Relaxed structures from a DFT study of interstitial He at the coherent twin boundary on (111) in C (Fd-3m)

They can include metastable forms and reference structures, such as a clean host or a free molecule. Learned potentials proposed many of the starting structures, and made any amorphous part.

A guest at one site (C432He), relaxed in r2SCAN:
433
Lattice="7.5515 -4.3599 0 0 8.7197 0 0 0 37.0507" pbc="T T T"
C 3.776 -2.179 1.516
C 6.293 -2.179 1.516
C 0 0 1.516
C 2.517 0 1.516
C 5.035 0 1.516
C 1.259 2.18 1.516
C 3.776 2.18 1.516
C 6.293 2.18 1.516
C 0 4.36 1.516
C 2.517 4.36 1.516
C 5.035 4.36 1.516
C 1.259 6.54 1.516
C 5.035 -2.906 2.03
C 1.259 -0.726 2.03
C 3.776 -0.726 2.03
C 6.293 -0.726 2.03
C 0 1.454 2.03
C 2.517 1.454 2.03
C 5.035 1.454 2.03
C 1.259 3.634 2.03
C 3.776 3.634 2.03
C 6.293 3.634 2.03
C 0 5.814 2.03
C 2.517 5.814 2.03
C 5.035 -2.906 3.57
C 1.259 -0.726 3.57
C 3.776 -0.726 3.57
C 6.293 -0.726 3.57
C 0 1.454 3.57
C 2.517 1.454 3.57
C 5.035 1.454 3.57
C 1.259 3.634 3.57
C 3.776 3.634 3.57
C 6.293 3.634 3.57
C 0 5.814 3.57
C 2.517 5.814 3.57
C 6.293 -3.633 4.084
C 2.517 -1.453 4.084
C 5.035 -1.453 4.084
C 1.259 0.727 4.084
C 3.776 0.727 4.084
C 6.293 0.727 4.084
C 0 2.907 4.084
C 2.517 2.907 4.084
C 5.035 2.907 4.084
C 1.259 5.087 4.084
C 3.776 5.087 4.084
C 0 7.267 4.084
C 6.293 -3.633 5.625
C 2.517 -1.453 5.625
C 5.035 -1.453 5.625
C 1.259 0.727 5.625
C 3.776 0.727 5.625
C 6.293 0.727 5.625
C 0 2.907 5.625
C 2.517 2.907 5.625
C 5.035 2.907 5.625
C 1.259 5.087 5.625
C 3.776 5.087 5.625
C 0 7.267 5.625
C 3.776 -2.179 6.139
C 6.293 -2.179 6.139
C 0 0 6.139
C 2.517 0 6.139
C 5.035 0 6.139
C 1.259 2.18 6.139
C 3.776 2.18 6.139
C 6.293 2.18 6.139
C 0 4.36 6.139
C 2.517 4.36 6.139
C 5.035 4.36 6.139
C 1.259 6.54 6.139
C 3.776 -2.179 7.678
C 6.293 -2.179 7.678
C 0 0 7.678
C 2.517 0 7.678
C 5.035 0 7.678
C 1.259 2.18 7.678
C 3.776 2.18 7.678
C 6.293 2.18 7.678
C 0 4.36 7.678
C 2.517 4.36 7.678
C 5.035 4.36 7.678
C 1.259 6.54 7.678
C 5.035 -2.906 8.195
C 1.259 -0.726 8.195
C 3.776 -0.726 8.195
C 6.293 -0.726 8.195
C 0 1.454 8.195
C 2.517 1.454 8.195
C 5.035 1.454 8.195
C 1.259 3.634 8.195
C 3.776 3.634 8.195
C 6.293 3.634 8.195
C 0 5.814 8.195
C 2.517 5.814 8.195
C 5.035 -2.906 9.76
C 1.259 -0.726 9.76
C 3.776 -0.726 9.76
C 6.293 -0.726 9.76
C 0 1.454 9.76
C 2.517 1.454 9.76
C 5.035 1.454 9.76
C 1.259 3.634 9.76
C 3.776 3.634 9.76
C 6.293 3.634 9.76
C 0 5.814 9.76
C 2.517 5.814 9.76
C 3.776 -2.179 10.277
C 6.293 -2.179 10.277
C 0 0 10.277
C 2.517 0 10.277
C 5.035 0 10.277
C 1.259 2.18 10.277
C 3.776 2.18 10.277
C 6.293 2.18 10.277
C 0 4.36 10.277
C 2.517 4.36 10.277
C 5.035 4.36 10.277
C 1.259 6.54 10.277
C 3.776 -2.179 11.817
C 6.293 -2.179 11.817
C 0 0 11.817
C 2.517 0 11.817
C 5.035 0 11.817
C 1.259 2.18 11.817
C 3.776 2.18 11.817
C 6.293 2.18 11.817
C 0 4.36 11.817
C 2.517 4.36 11.817
C 5.035 4.36 11.817
C 1.259 6.54 11.817
C 6.293 -3.633 12.331
C 2.517 -1.453 12.331
C 5.034 -1.453 12.331
C 1.259 0.727 12.331
C 3.776 0.727 12.331
C 6.293 0.727 12.331
C 0 2.907 12.331
C 2.517 2.907 12.331
C 5.034 2.907 12.331
C 1.259 5.087 12.331
C 3.776 5.087 12.331
C 0 7.267 12.331
C 6.293 -3.633 13.871
C 2.517 -1.453 13.871
C 5.034 -1.453 13.871
C 1.259 0.727 13.871
C 3.776 0.727 13.871
C 6.293 0.727 13.871
C 0 2.907 13.871
C 2.517 2.907 13.871
C 5.035 2.907 13.871
C 1.259 5.087 13.871
C 3.776 5.087 13.871
C 0 7.267 13.871
C 5.034 -2.906 14.385
C 1.259 -0.726 14.385
C 3.776 -0.726 14.385
C 6.293 -0.726 14.385
C 0 1.454 14.385
C 2.517 1.454 14.385
C 5.035 1.454 14.385
C 1.259 3.634 14.385
C 3.776 3.634 14.385
C 6.293 3.634 14.385
C 0 5.814 14.385
C 2.517 5.814 14.385
C 5.035 -2.906 15.926
C 1.259 -0.726 15.926
C 3.776 -0.726 15.926
C 6.293 -0.726 15.926
C 0 1.454 15.926
C 2.517 1.454 15.926
C 5.035 1.454 15.926
C 1.259 3.634 15.926
C 3.776 3.634 15.926
C 6.293 3.634 15.926
C 0 5.814 15.926
C 2.517 5.814 15.926
C 3.776 -2.179 16.439
C 6.293 -2.179 16.439
C 0 0 16.439
C 2.517 0 16.439
C 5.034 0 16.439
C 1.259 2.18 16.439
C 3.776 2.18 16.439
C 6.293 2.18 16.439
C 0 4.36 16.439
C 2.517 4.36 16.439
C 5.035 4.36 16.439
C 1.259 6.54 16.439
C 3.776 -2.179 17.98
C 6.293 -2.179 17.98
C 0 0.001 17.98
C 2.517 0 17.98
C 5.034 0 17.98
C 1.259 2.18 17.98
C 3.776 2.18 17.98
C 6.293 2.18 17.98
C 0 4.36 17.98
C 2.517 4.36 17.98
C 5.035 4.36 17.98
C 1.259 6.54 17.98
C 6.293 -3.633 18.494
C 2.517 -1.453 18.494
C 5.035 -1.453 18.494
C 1.259 0.727 18.494
C 3.776 0.727 18.494
C 6.293 0.727 18.494
C 0 2.907 18.494
C 2.517 2.907 18.494
C 5.035 2.907 18.494
C 1.259 5.087 18.494
C 3.776 5.087 18.494
C 0 7.267 18.494
C 6.293 -3.633 20.035
C 2.517 -1.453 20.035
C 5.035 -1.453 20.034
C 1.259 0.727 20.035
C 3.776 0.727 20.034
C 6.293 0.727 20.034
C 0 2.907 20.035
C 2.517 2.907 20.034
C 5.035 2.907 20.035
C 1.259 5.087 20.034
C 3.776 5.087 20.034
C 0 7.267 20.035
C 5.035 -2.906 20.548
C 1.259 -0.726 20.549
C 3.776 -0.726 20.548
C 6.293 -0.726 20.548
C 0 1.454 20.549
C 2.517 1.454 20.548
C 5.034 1.454 20.548
C 1.259 3.634 20.548
C 3.776 3.634 20.548
C 6.293 3.634 20.549
C 0 5.814 20.548
C 2.517 5.814 20.548
C 5.035 -2.906 22.088
C 1.259 -0.726 22.09
C 3.776 -0.726 22.089
C 6.293 -0.726 22.089
C 0 1.454 22.09
C 2.517 1.454 22.088
C 5.034 1.454 22.089
C 1.259 3.634 22.089
C 3.775 3.633 22.089
C 6.293 3.634 22.09
C 0 5.814 22.088
C 2.518 5.813 22.089
C 3.777 -2.18 22.602
C 6.293 -2.179 22.603
C 0 0.001 22.606
C 2.518 0 22.603
C 5.034 0 22.603
C 1.259 2.181 22.603
C 3.774 2.18 22.602
C 6.293 2.18 22.603
C 0 4.362 22.602
C 2.517 4.36 22.603
C 5.034 4.36 22.603
C 1.259 6.54 22.603
C 3.778 -2.181 24.142
C 6.293 -2.177 24.143
C 0 0 24.149
C 2.519 0 24.143
C 5.034 0 24.144
C 1.259 2.183 24.143
C 3.774 2.179 24.142
C 6.291 2.179 24.143
C 0 4.363 24.142
C 2.517 4.36 24.144
C 5.033 4.359 24.143
C 1.26 6.539 24.143
C 6.29 -3.631 24.658
C 2.523 -1.456 24.654
C 5.035 -1.452 24.659
C 1.262 0.729 24.658
C 3.776 0.726 24.659
C 6.292 0.727 24.659
C 0 2.914 24.654
C 2.517 2.908 24.659
C 5.029 2.904 24.654
C 1.26 5.087 24.659
C 3.776 5.086 24.659
C 0 7.263 24.658
C 6.278 -3.624 26.195
C 2.533 -1.462 26.191
C 5.035 -1.45 26.201
C 1.274 0.736 26.195
C 3.778 0.725 26.201
C 6.291 0.727 26.201
C 0 2.925 26.191
C 2.517 2.909 26.201
C 5.019 2.898 26.191
C 1.261 5.086 26.201
C 3.774 5.085 26.201
C 0 7.25 26.195
C 5.028 -2.903 26.718
C 1.3 -0.75 26.705
C 3.781 -0.727 26.718
C 6.292 -0.721 26.718
C 0 1.501 26.705
C 2.523 1.457 26.718
C 5.031 1.45 26.718
C 1.26 3.639 26.718
C 3.771 3.632 26.718
C 6.252 3.61 26.705
C 0 5.807 26.718
C 2.521 5.81 26.718
He 0 0 27.503
C 5.028 -2.903 28.288
C 1.3 -0.75 28.301
C 3.781 -0.727 28.288
C 6.292 -0.721 28.288
C 0 1.501 28.301
C 2.523 1.457 28.288
C 5.031 1.45 28.288
C 1.26 3.639 28.288
C 3.771 3.632 28.288
C 6.252 3.61 28.301
C 0 5.807 28.288
C 2.521 5.81 28.288
C 6.278 -3.624 28.811
C 2.533 -1.462 28.815
C 5.035 -1.45 28.805
C 1.274 0.736 28.812
C 3.778 0.725 28.805
C 6.291 0.727 28.805
C 0 2.925 28.815
C 2.517 2.909 28.805
C 5.019 2.898 28.815
C 1.261 5.086 28.805
C 3.774 5.085 28.805
C 0 7.25 28.812
C 6.29 -3.631 30.348
C 5.035 -1.452 30.348
C 1.262 0.729 30.348
C 3.776 0.726 30.348
C 6.292 0.727 30.348
C 2.517 2.908 30.348
C 1.26 5.087 30.348
C 3.776 5.086 30.348
C 0 7.263 30.348
C 2.523 -1.456 30.352
C 0 2.914 30.352
C 5.029 2.904 30.352
C 3.778 -2.181 30.865
C 6.293 -2.177 30.863
C 0 0 30.857
C 2.519 0 30.863
C 5.035 0 30.862
C 1.259 2.183 30.863
C 3.774 2.179 30.865
C 6.291 2.179 30.863
C 0 4.363 30.865
C 2.517 4.36 30.862
C 5.033 4.359 30.863
C 1.26 6.539 30.863
C 3.777 -2.18 32.404
C 6.293 -2.179 32.403
C 0 0 32.4
C 2.518 0 32.403
C 5.035 0 32.403
C 1.259 2.181 32.403
C 3.774 2.18 32.404
C 6.293 2.18 32.403
C 0 4.362 32.404
C 2.517 4.36 32.403
C 5.034 4.36 32.403
C 1.259 6.54 32.403
C 5.035 -2.906 32.918
C 1.259 -0.726 32.916
C 3.776 -0.726 32.917
C 6.293 -0.726 32.917
C 0 1.454 32.916
C 2.517 1.454 32.918
C 5.034 1.454 32.917
C 1.259 3.634 32.917
C 3.775 3.633 32.917
C 6.293 3.634 32.916
C 0 5.814 32.918
C 2.518 5.813 32.917
C 5.035 -2.906 34.458
C 1.259 -0.726 34.457
C 3.776 -0.726 34.458
C 6.293 -0.726 34.458
C 0 1.454 34.457
C 2.517 1.454 34.458
C 5.034 1.454 34.458
C 1.259 3.634 34.458
C 3.776 3.634 34.458
C 6.293 3.634 34.457
C 0 5.814 34.458
C 2.517 5.814 34.458
C 6.293 -3.633 34.971
C 2.517 -1.453 34.971
C 5.035 -1.453 34.972
C 1.259 0.727 34.971
C 3.776 0.727 34.972
C 6.293 0.727 34.972
C 0 2.907 34.971
C 2.517 2.907 34.972
C 5.035 2.907 34.971
C 1.259 5.087 34.972
C 3.776 5.087 34.972
C 0 7.267 34.971
C 6.293 -3.633 36.512
C 2.517 -1.453 36.512
C 5.035 -1.453 36.512
C 1.259 0.727 36.512
C 3.776 0.727 36.512
C 6.293 0.727 36.512
C 0 2.907 36.512
C 2.517 2.907 36.512
C 5.035 2.907 36.512
C 1.259 5.087 36.512
C 3.776 5.087 36.512
C 0 7.267 36.512
C 3.776 -2.179 37.026
C 6.293 -2.179 37.026
C 0 0 37.026
C 2.517 0 37.026
C 5.035 0 37.026
C 1.259 2.18 37.026
C 3.776 2.18 37.026
C 6.293 2.18 37.026
C 0 4.36 37.026
C 2.517 4.36 37.026
C 5.035 4.36 37.026
C 1.259 6.54 37.026

A guest at one site (C432He), relaxed in r2SCAN:
433
Lattice="7.5515 -4.3599 0 0 8.7197 0 0 0 37.0507" pbc="T T T"
C 3.776 -2.178 1.509
C 6.293 -2.178 1.509
C 0 0.002 1.509
C 2.517 0.002 1.509
C 5.034 0.002 1.509
C 1.259 2.181 1.509
C 3.776 2.182 1.509
C 6.293 2.182 1.509
C 0 4.361 1.509
C 2.517 4.361 1.509
C 5.034 4.362 1.509
C 1.259 6.542 1.509
C 5.034 -2.905 2.023
C 1.259 -0.725 2.023
C 3.775 -0.725 2.022
C 6.293 -0.725 2.023
C 0 1.455 2.023
C 2.517 1.455 2.023
C 5.034 1.455 2.023
C 1.259 3.635 2.022
C 3.776 3.635 2.023
C 6.293 3.635 2.022
C 0 5.815 2.023
C 2.517 5.815 2.023
C 5.034 -2.904 3.563
C 1.259 -0.725 3.565
C 3.775 -0.725 3.563
C 6.292 -0.725 3.563
C 0 1.455 3.565
C 2.517 1.455 3.565
C 5.035 1.455 3.563
C 1.259 3.635 3.563
C 3.776 3.635 3.563
C 6.293 3.635 3.563
C 0 5.814 3.563
C 2.517 5.814 3.563
C 6.292 -3.631 4.077
C 2.517 -1.452 4.077
C 5.033 -1.451 4.076
C 1.259 0.729 4.08
C 3.776 0.729 4.077
C 6.293 0.729 4.077
C -0.001 2.909 4.077
C 2.518 2.909 4.077
C 5.036 2.909 4.076
C 1.259 5.087 4.076
C 3.776 5.088 4.077
C 0 7.268 4.077
C 6.291 -3.63 5.618
C 2.517 -1.453 5.618
C 5.032 -1.45 5.616
C 7.55 -1.45 5.618
C 1.259 0.729 5.623
C 3.778 0.729 5.618
C 6.293 0.729 5.619
C 2.519 2.91 5.618
C 5.037 2.91 5.616
C 1.259 5.086 5.616
C 3.776 5.088 5.619
C 0 7.266 5.618
C 3.775 -2.179 6.133
C 6.287 -2.175 6.128
C 2.52 0 6.133
C 5.035 0.003 6.133
C 7.551 0.002 6.133
C 1.259 2.186 6.133
C 3.781 2.185 6.128
C 6.293 2.181 6.133
C 2.518 4.362 6.133
C 5.034 4.363 6.133
C 7.548 4.36 6.133
C 1.259 6.535 6.128
C 3.775 -2.18 7.675
C 6.278 -2.169 7.666
C 2.532 -0.007 7.669
C 5.036 0.004 7.675
C 7.549 0.003 7.675
C 1.259 2.199 7.669
C 3.791 2.191 7.666
C 6.294 2.18 7.675
C 2.519 4.362 7.675
C 5.033 4.364 7.675
C 7.537 4.353 7.669
C 1.259 6.524 7.666
C 5.029 -2.903 8.193
C 7.511 -2.881 8.179
C 3.782 -0.728 8.193
C 6.289 -0.721 8.193
C 2.558 1.479 8.179
C 5.039 1.457 8.193
C 7.55 1.45 8.193
C 1.259 3.642 8.193
C 3.779 3.639 8.193
C 6.287 3.632 8.193
C 2.519 5.81 8.193
C 1.259 7.948 8.179
He 1.259 0.729 8.978
C 5.029 -2.903 9.763
C 7.511 -2.881 9.776
C 3.782 -0.728 9.762
C 6.289 -0.721 9.763
C 2.558 1.479 9.776
C 5.039 1.457 9.763
C 7.55 1.45 9.763
C 1.259 3.642 9.762
C 3.779 3.639 9.763
C 6.287 3.632 9.762
C 2.519 5.81 9.763
C 1.259 7.948 9.776
C 3.775 -2.18 10.28
C 6.278 -2.169 10.289
C 2.532 -0.007 10.286
C 5.036 0.004 10.28
C 7.549 0.003 10.28
C 1.259 2.199 10.286
C 3.791 2.191 10.289
C 6.294 2.18 10.28
C 2.519 4.362 10.28
C 5.033 4.364 10.28
C 7.537 4.353 10.286
C 1.259 6.524 10.289
C 3.775 -2.179 11.822
C 6.287 -2.175 11.827
C 2.52 0 11.822
C 5.035 0.003 11.822
C 7.551 0.002 11.822
C 1.259 2.186 11.822
C 3.781 2.185 11.827
C 6.293 2.181 11.822
C 2.518 4.362 11.822
C 5.034 4.363 11.822
C 7.548 4.36 11.822
C 1.259 6.535 11.827
C 6.291 -3.63 12.337
C 2.517 -1.453 12.337
C 5.032 -1.45 12.339
C 7.55 -1.45 12.337
C 1.259 0.729 12.332
C 3.778 0.729 12.337
C 6.293 0.729 12.336
C 2.519 2.91 12.337
C 5.037 2.91 12.339
C 1.259 5.086 12.339
C 3.776 5.088 12.336
C 0 7.266 12.337
C 6.292 -3.631 13.878
C 2.517 -1.452 13.878
C 5.033 -1.451 13.879
C 1.259 0.729 13.875
C 3.776 0.729 13.878
C 6.293 0.729 13.878
C -0.001 2.909 13.878
C 2.518 2.909 13.878
C 5.036 2.909 13.879
C 1.259 5.087 13.879
C 3.776 5.088 13.878
C 0 7.268 13.878
C 5.034 -2.904 14.392
C 1.259 -0.725 14.39
C 3.775 -0.725 14.392
C 6.292 -0.725 14.392
C 0 1.455 14.39
C 2.517 1.455 14.39
C 5.035 1.455 14.392
C 1.259 3.635 14.392
C 3.776 3.635 14.392
C 6.293 3.635 14.392
C 0 5.814 14.392
C 2.517 5.814 14.392
C 5.034 -2.905 15.932
C 1.259 -0.725 15.932
C 3.775 -0.725 15.933
C 6.293 -0.725 15.932
C 0 1.455 15.932
C 2.517 1.455 15.932
C 5.034 1.455 15.932
C 1.259 3.635 15.933
C 3.776 3.635 15.932
C 6.293 3.635 15.933
C 0 5.815 15.932
C 2.517 5.815 15.932
C 3.776 -2.178 16.446
C 6.293 -2.178 16.446
C 0 0.002 16.446
C 2.517 0.002 16.446
C 5.034 0.002 16.446
C 1.259 2.181 16.446
C 3.776 2.182 16.446
C 6.293 2.182 16.446
C 0 4.361 16.446
C 2.517 4.361 16.446
C 5.034 4.362 16.446
C 1.259 6.542 16.446
C 3.776 -2.178 17.987
C 6.293 -2.178 17.987
C 0 0.002 17.987
C 2.517 0.002 17.987
C 5.034 0.002 17.987
C 1.259 2.181 17.987
C 3.776 2.182 17.987
C 6.293 2.182 17.987
C 0 4.361 17.987
C 2.517 4.361 17.987
C 5.034 4.362 17.987
C 1.259 6.542 17.987
C 6.293 -3.632 18.5
C 2.517 -1.452 18.5
C 5.034 -1.452 18.5
C 1.259 0.728 18.5
C 3.776 0.728 18.5
C 6.293 0.728 18.5
C 0 2.908 18.5
C 2.517 2.908 18.5
C 5.034 2.908 18.5
C 1.259 5.088 18.5
C 3.776 5.088 18.5
C 0 7.268 18.5
C 6.293 -3.632 20.041
C 2.517 -1.452 20.041
C 5.034 -1.452 20.041
C 1.259 0.728 20.041
C 3.776 0.728 20.041
C 6.293 0.728 20.041
C 0 2.908 20.041
C 2.517 2.908 20.041
C 5.034 2.908 20.041
C 1.259 5.088 20.041
C 3.776 5.088 20.041
C 0 7.268 20.041
C 5.034 -2.905 20.555
C 1.259 -0.725 20.555
C 3.776 -0.725 20.555
C 6.293 -0.725 20.555
C 0 1.455 20.555
C 2.517 1.455 20.555
C 5.034 1.455 20.555
C 1.259 3.635 20.555
C 3.776 3.635 20.555
C 6.293 3.635 20.555
C 0 5.815 20.555
C 2.517 5.815 20.555
C 5.034 -2.905 22.096
C 1.259 -0.725 22.096
C 3.776 -0.725 22.096
C 6.293 -0.725 22.096
C 0 1.455 22.096
C 2.517 1.455 22.096
C 5.034 1.455 22.096
C 1.259 3.635 22.096
C 3.776 3.635 22.096
C 6.293 3.635 22.096
C 0 5.815 22.096
C 2.517 5.815 22.096
C 3.776 -2.178 22.609
C 6.293 -2.178 22.609
C 0 0.001 22.609
C 2.517 0.001 22.609
C 5.034 0.001 22.609
C 1.259 2.181 22.609
C 3.776 2.181 22.609
C 6.293 2.181 22.609
C 0 4.361 22.609
C 2.517 4.361 22.609
C 5.034 4.361 22.609
C 1.259 6.541 22.609
C 3.776 -2.178 24.15
C 6.293 -2.178 24.15
C 0 0.001 24.15
C 2.517 0.001 24.15
C 5.034 0.001 24.15
C 1.259 2.181 24.15
C 3.776 2.181 24.15
C 6.293 2.181 24.15
C 0 4.361 24.15
C 2.517 4.361 24.15
C 5.034 4.361 24.15
C 1.259 6.541 24.15
C 6.293 -3.632 24.664
C 2.517 -1.452 24.664
C 5.034 -1.452 24.664
C 1.259 0.728 24.664
C 3.776 0.728 24.664
C 6.293 0.728 24.664
C 0 2.908 24.664
C 2.517 2.908 24.664
C 5.034 2.908 24.664
C 1.259 5.088 24.664
C 3.776 5.088 24.664
C 0 7.268 24.664
C 6.293 -3.632 26.203
C 2.517 -1.452 26.203
C 5.034 -1.452 26.203
C 1.259 0.728 26.203
C 3.776 0.728 26.203
C 6.293 0.728 26.203
C 0 2.908 26.203
C 2.517 2.908 26.203
C 5.034 2.908 26.203
C 1.259 5.088 26.203
C 3.776 5.088 26.203
C 0 7.268 26.203
C 5.034 -2.905 26.72
C 1.259 -0.725 26.72
C 3.776 -0.725 26.72
C 6.293 -0.725 26.72
C 0 1.455 26.72
C 2.517 1.455 26.72
C 5.034 1.455 26.72
C 1.259 3.635 26.72
C 3.776 3.635 26.72
C 6.293 3.635 26.72
C 0 5.815 26.72
C 2.517 5.815 26.72
C 5.034 -2.905 28.285
C 1.259 -0.725 28.285
C 3.776 -0.725 28.285
C 6.293 -0.725 28.285
C 0 1.455 28.285
C 2.517 1.455 28.285
C 5.034 1.455 28.285
C 1.259 3.635 28.285
C 3.776 3.635 28.285
C 6.293 3.635 28.285
C 0 5.815 28.285
C 2.517 5.815 28.285
C 6.293 -3.632 28.803
C 2.517 -1.452 28.803
C 5.034 -1.452 28.803
C 1.259 0.728 28.803
C 3.776 0.728 28.802
C 6.293 0.728 28.803
C 0 2.908 28.803
C 2.517 2.908 28.803
C 5.034 2.908 28.803
C 1.259 5.088 28.803
C 3.776 5.088 28.803
C 0 7.268 28.803
C 6.293 -3.632 30.342
C 2.517 -1.452 30.342
C 5.034 -1.452 30.342
C 1.259 0.728 30.342
C 3.776 0.728 30.342
C 6.293 0.728 30.342
C 0 2.908 30.342
C 2.517 2.908 30.342
C 5.034 2.908 30.342
C 1.259 5.088 30.342
C 3.776 5.088 30.342
C 0 7.268 30.342
C 3.776 -2.178 30.856
C 6.293 -2.178 30.856
C 0 0.001 30.856
C 2.517 0.001 30.856
C 5.034 0.001 30.856
C 1.259 2.181 30.856
C 3.776 2.181 30.856
C 6.293 2.181 30.856
C 0 4.361 30.856
C 2.517 4.361 30.856
C 5.034 4.361 30.856
C 1.259 6.541 30.856
C 3.776 -2.178 32.397
C 6.293 -2.178 32.396
C 0 0.001 32.396
C 2.517 0.001 32.396
C 5.034 0.001 32.397
C 1.259 2.181 32.396
C 3.776 2.181 32.396
C 6.293 2.181 32.397
C 0 4.361 32.397
C 2.517 4.361 32.397
C 5.034 4.361 32.397
C 1.259 6.541 32.396
C 5.034 -2.905 32.91
C 1.259 -0.725 32.91
C 3.776 -0.725 32.91
C 6.293 -0.725 32.91
C 0 1.455 32.91
C 2.517 1.455 32.91
C 5.034 1.455 32.91
C 1.259 3.635 32.91
C 3.776 3.635 32.91
C 6.293 3.635 32.91
C 0 5.815 32.91
C 2.517 5.815 32.91
C 5.034 -2.905 34.451
C 1.259 -0.725 34.451
C 3.776 -0.725 34.451
C 6.293 -0.725 34.451
C 0 1.455 34.451
C 2.517 1.455 34.451
C 5.034 1.455 34.451
C 1.259 3.635 34.451
C 3.776 3.635 34.451
C 6.293 3.635 34.451
C 0 5.815 34.451
C 2.517 5.815 34.451
C 6.293 -3.632 34.965
C 2.517 -1.452 34.965
C 5.034 -1.452 34.965
C 1.259 0.728 34.965
C 3.776 0.728 34.965
C 6.293 0.728 34.965
C 0 2.908 34.965
C 2.517 2.908 34.965
C 5.034 2.908 34.965
C 1.259 5.088 34.965
C 3.776 5.088 34.965
C 0 7.268 34.965
C 6.293 -3.632 36.505
C 2.517 -1.452 36.505
C 5.034 -1.452 36.505
C 1.259 0.728 36.505
C 3.776 0.728 36.505
C 6.293 0.728 36.505
C 0 2.908 36.505
C 2.517 2.908 36.505
C 5.034 2.908 36.505
C 1.259 5.088 36.505
C 3.776 5.088 36.505
C 0 7.268 36.505
C 3.776 -2.178 37.019
C 6.293 -2.178 37.019
C 0 0.002 37.019
C 2.517 0.002 37.019
C 5.034 0.002 37.019
C 1.259 2.181 37.019
C 3.776 2.182 37.019
C 6.293 2.182 37.019
C 0 4.361 37.019
C 2.517 4.361 37.019
C 5.034 4.362 37.019
C 1.259 6.542 37.019
